Relaxed surfaces of SiZnO4H2 (C2)

Miller indices refer to the conventional cell with roughly a = 4.3 Å, b = 8.8 Å, c = 4.3 Å, beta = 90.5°. A slab's termination, or an adsorbate's site, needn't be the most stable one. Unless it was free, the lattice is the bulk crystal's, which may come from another functional.

A (010) slab (6 H, 12 O, 3 Si and 3 Zn atoms), relaxed in r2SCAN+D4 with the first 10 atoms held:
24
Lattice="4.2622 0 0 0.053 4.3881 0 0 0 26.8565" pbc="T T F"
H 3.177 0.892 11.275
H 1.138 3.496 11.275
O 3.067 0.961 12.321
O 1.249 3.427 12.321
Si 2.131 0 13.282
Zn 0.027 2.194 13.322
O 1.208 0.954 14.193
O 3.108 3.434 14.193
H 1.046 0.892 15.581
H 3.269 3.496 15.581
H 1.746 0.203 7.807
O 1.029 0.809 8.128
O 3.232 3.515 8.112
Zn 2.17 2.216 9.038
Si 4.24 4.317 9.063
O 3.377 0.995 9.989
O 0.903 3.359 10.004
O 0.86 1.03 16.652
O 3.422 3.394 16.667
Zn 2.165 2.177 17.536
Si 4.183 0.077 17.588
O 3.185 0.889 18.527
O 1.065 3.574 18.513
H 1.78 4.169 18.853
